Relaxed crystal structures

Zr3TlO (Cmcm), relaxed in r2SCAN:
{"group": "Cmcm", "cell": {"a": 3.408, "b": 11.691, "c": 9.291}, "sites": [["Zr", "4c", 0, 0.0341, 0.25], ["Zr", "8f", 0, 0.3754, 0.0306], ["Tl", "4c", 0, 0.7518, 0.25], ["O", "4a", 0, 0, 0]]}
